Relaxed structures: Pm-3m SmRh(100) on Fm-3m CaO(100)

1 cell of SmRh(100) on 1 of CaO(100), with [001] along [011]; the film is strained by −2.3% and −2.3% in the plane and +2.2% along its normal. The learned potential PET-MAD placed the film on the substrate, for up to three pairs of terminations. DFT then relaxed up to 6 Å on each side of the interface, with the rest of the substrate held and the rest of the film rigid, and the same atoms of each slab alone.

The interface (8 Ca, 8 O, 4 Rh and 4 Sm atoms), relaxed in r2SCAN+rVV10:
24
Lattice="3.3892 0 0 0 3.3892 0 0 0 44.8" pbc="T T F"
Ca 1.695 1.692 7.184
O 3.389 3.386 7.215
Ca 0.001 3.388 9.55
O 1.694 1.694 9.56
O 0 0 11.941
Ca 1.695 1.695 11.941
Ca 0 0 14.338
O 1.695 1.695 14.338
O 0 0 16.735
Ca 1.695 1.695 16.735
Ca 0 0 19.131
O 1.695 1.695 19.131
O 0.001 0.001 21.52
Ca 1.695 1.695 21.509
O 1.696 1.696 23.829
Ca 0.001 0.001 23.917
Rh 1.697 1.697 25.978
Sm 0.003 0.002 27.437
Rh 1.698 1.697 29.191
Sm 0.004 0.003 30.925
Rh 1.699 1.698 32.697
Sm 0.007 0.005 34.359
Rh 1.697 1.696 36.163
Sm 0.007 0.005 37.728

The strained slab of Pm-3m SmRh(100) alone (4 Rh and 4 Sm atoms), relaxed in r2SCAN+rVV10:
8
Lattice="3.3892 0 0 0 3.3892 0 0 0 25.6" pbc="T T F"
Rh 1.704 1.699 6.916
Sm 0.01 0.004 8.252
Rh 1.705 1.699 10.04
Sm 0.011 0.006 11.763
Rh 1.706 1.7 13.535
Sm 0.014 0.008 15.197
Rh 1.704 1.699 17.001
Sm 0.014 0.008 18.566

The interface (8 Ca, 8 O, 4 Rh and 4 Sm atoms), relaxed in r2SCAN+rVV10:
24
Lattice="3.3892 0 0 0 3.3892 0 0 0 44.8" pbc="T T F"
Ca 1.695 1.692 7.064
O 3.389 3.386 7.095
O 1.694 1.694 9.44
Ca 0.001 3.388 9.43
O 0 0 11.822
Ca 1.695 1.695 11.822
Ca 0 0 14.219
O 1.695 1.695 14.219
O 0 0 16.615
Ca 1.695 1.695 16.615
Ca 0 0 19.011
O 1.695 1.695 19.011
O 0.001 0 21.402
Ca 1.696 1.695 21.39
Ca 0.002 0.001 23.749
O 1.696 1.695 23.803
Sm 1.698 1.695 26.395
Rh 0.005 0.001 27.962
Sm 1.701 1.696 29.87
Rh 0.006 0.001 31.578
Sm 1.7 1.696 33.35
Rh 0.004 3.388 34.983
Sm 1.697 1.689 36.765
Rh 0.001 3.383 38.08

The strained slab of Pm-3m SmRh(100) alone (4 Rh and 4 Sm atoms), relaxed in r2SCAN+rVV10:
8
Lattice="3.3892 0 0 0 3.3892 0 0 0 25.6" pbc="T T F"
Sm 1.713 1.701 6.842
Rh 0.018 0.005 8.416
Sm 1.712 1.699 10.342
Rh 0.017 0.004 12.058
Sm 1.711 1.699 13.83
Rh 0.015 0.002 15.463
Sm 1.708 1.692 17.245
Rh 0.012 3.386 18.56
